Relaxed surfaces of SmNi2Ge2 (I4/mmm)

Miller indices refer to the conventional cell with roughly a = 4.1 Å, c = 9.8 Å. A slab's termination, or an adsorbate's site, needn't be the most stable one. Unless it was free, the lattice is the bulk crystal's, which may come from another functional.

A (103) slab with H added as an adsorbate (Ge12HNi12Sm6), relaxed in RPBE with the first 16 atoms held:
31
Lattice="2.0802 7.9686 0 -8.3209 0 0 0 0 21.9277" pbc="T T F"
Ge -4.16 7.024 6.828
Ge 0.001 7.024 6.828
Ni -6.24 1.403 6.915
Ni -2.08 1.403 6.915
Ge -4.16 2.407 7.196
Ge 0.001 2.407 7.196
Sm -6.24 4.784 7.307
Sm -2.08 4.784 7.307
Ni -6.24 7.929 7.643
Ni -2.079 7.929 7.643
Ni -4.16 6.21 9.113
Ni 0 6.21 9.113
Ge -4.161 3.833 9.488
Ge 0 3.833 9.488
Sm -6.241 1.452 9.714
Sm -2.08 1.452 9.714
Ge -6.241 7.04 9.941
Ge -2.08 7.039 9.938
Ni -6.239 4.668 10.284
Ni -2.081 4.67 10.334
Ni -4.163 2.959 11.792
Ni -0.008 2.974 11.792
Ge -4.161 0.507 12.197
Ge -0.006 0.55 12.192
Sm -4.215 6.125 12.154
Sm 0.05 6.115 12.153
Ni -2.091 1.51 12.505
Ge -6.245 3.836 12.528
Ni -6.237 1.496 12.572
Ge -2.088 3.853 12.59
H -6.245 5.375 13.41

A (103) slab with H added as an adsorbate (Ge12HNi12Sm6), relaxed in RPBE with the first 16 atoms held:
31
Lattice="2.0802 7.9686 0 -8.3209 0 0 0 0 21.9277" pbc="T T F"
Ge -4.16 7.024 6.828
Ge 0.001 7.024 6.828
Ni -6.24 1.403 6.915
Ni -2.08 1.403 6.915
Ge -4.16 2.407 7.196
Ge 0.001 2.407 7.196
Sm -6.24 4.784 7.307
Sm -2.08 4.784 7.307
Ni -6.24 7.929 7.643
Ni -2.079 7.929 7.643
Ni -4.16 6.21 9.113
Ni 0 6.21 9.113
Ge -4.161 3.833 9.488
Ge 0 3.833 9.488
Sm -6.241 1.452 9.714
Sm -2.08 1.452 9.714
Ge -6.234 7.025 9.939
Ge -2.087 7.07 9.934
Ni -2.081 4.714 10.243
Ni -6.237 4.642 10.334
Ni -4.193 2.885 11.78
Ni 0.013 2.886 11.782
Sm -0.001 6.046 12.112
Ge -4.123 0.491 12.208
Ge -0.054 0.484 12.194
Sm -4.167 6.138 12.185
Ge -2.1 3.837 12.509
Ni -2.086 1.51 12.55
Ge -6.243 3.752 12.583
Ni -6.253 1.339 12.735
H -6.264 0.083 13.656

A (103) slab with H added as an adsorbate (Ge12HNi12Sm6), relaxed in RPBE with the first 16 atoms held:
31
Lattice="2.0802 7.9686 0 -8.3209 0 0 0 0 21.9277" pbc="T T F"
Ge -4.16 7.024 6.828
Ge 0.001 7.024 6.828
Ni -6.24 1.403 6.915
Ni -2.08 1.403 6.915
Ge -4.16 2.407 7.196
Ge 0.001 2.407 7.196
Sm -6.24 4.784 7.307
Sm -2.08 4.784 7.307
Ni -6.24 7.929 7.643
Ni -2.079 7.929 7.643
Ni -4.16 6.21 9.113
Ni 0 6.21 9.113
Ge -4.161 3.833 9.488
Ge 0 3.833 9.488
Sm -6.241 1.452 9.714
Sm -2.08 1.452 9.714
Ge -6.241 7.022 9.923
Ge -2.079 7.032 9.952
Ni -2.082 4.647 10.338
Ni -6.239 4.648 10.355
Ni -4.16 3.004 11.792
Ni -0.002 3.088 11.806
Ge -4.157 0.551 12.211
Ge -0.003 0.628 12.175
Sm -4.209 6.169 12.172
Sm 0.048 6.168 12.176
Ni -6.236 1.553 12.489
Ni -2.085 1.576 12.489
Ge -2.099 3.929 12.639
Ge -6.223 3.892 12.655
H -6.243 6.928 13.032

A (103) slab with N added as an adsorbate (Ge12NNi12Sm6), relaxed in RPBE with the first 16 atoms held:
31
Lattice="2.0802 7.9686 0 -8.3209 0 0 0 0 21.9277" pbc="T T F"
Ge -4.16 7.024 6.828
Ge 0.001 7.024 6.828
Ni -6.24 1.403 6.915
Ni -2.08 1.403 6.915
Ge -4.16 2.407 7.196
Ge 0.001 2.407 7.196
Sm -6.24 4.784 7.307
Sm -2.08 4.784 7.307
Ni -6.24 7.929 7.643
Ni -2.079 7.929 7.643
Ni -4.16 6.21 9.113
Ni 0 6.21 9.113
Ge -4.161 3.833 9.488
Ge 0 3.833 9.488
Sm -6.241 1.452 9.714
Sm -2.08 1.452 9.714
Ge -2.077 7.038 9.948
Ge -6.243 7.052 9.905
Ni -6.239 4.649 10.264
Ni -2.08 4.673 10.328
Ni -4.147 2.931 11.746
Ni -0.041 3.016 11.741
Ge -0.021 0.644 12.083
Ge -4.139 0.498 12.213
Sm 0.136 6.133 12.313
Sm -4.295 6.16 12.306
Ni -6.231 1.442 12.543
Ni -2.093 1.527 12.555
Ge -6.24 3.744 12.578
Ge -2.106 3.862 12.584
N -6.232 5.46 13.271

A (103) slab with N added as an adsorbate (Ge12NNi12Sm6), relaxed in RPBE with the first 16 atoms held:
31
Lattice="2.0802 7.9686 0 -8.3209 0 0 0 0 21.9277" pbc="T T F"
Ge -4.16 7.024 6.828
Ge 0.001 7.024 6.828
Ni -6.24 1.403 6.915
Ni -2.08 1.403 6.915
Ge -4.16 2.407 7.196
Ge 0.001 2.407 7.196
Sm -6.24 4.784 7.307
Sm -2.08 4.784 7.307
Ni -6.24 7.929 7.643
Ni -2.079 7.929 7.643
Ni -4.16 6.21 9.113
Ni 0 6.21 9.113
Ge -4.161 3.833 9.488
Ge 0 3.833 9.488
Sm -6.241 1.452 9.714
Sm -2.08 1.452 9.714
Ge -6.242 7.042 9.923
Ge -2.081 7.009 9.929
Ni -6.242 4.675 10.299
Ni -2.076 4.626 10.393
Ni -4.237 3.015 11.748
Ni -0.084 2.926 11.776
Ge 0.028 0.491 12.129
Ge -4.325 0.641 12.134
Sm -4.176 6.058 12.15
Sm -0.027 6.115 12.245
Ni -6.34 1.589 12.538
Ge -2.145 3.723 12.636
Ge -6.29 3.898 12.621
Ni -2.045 1.339 12.682
N -0.98 7.87 13.286
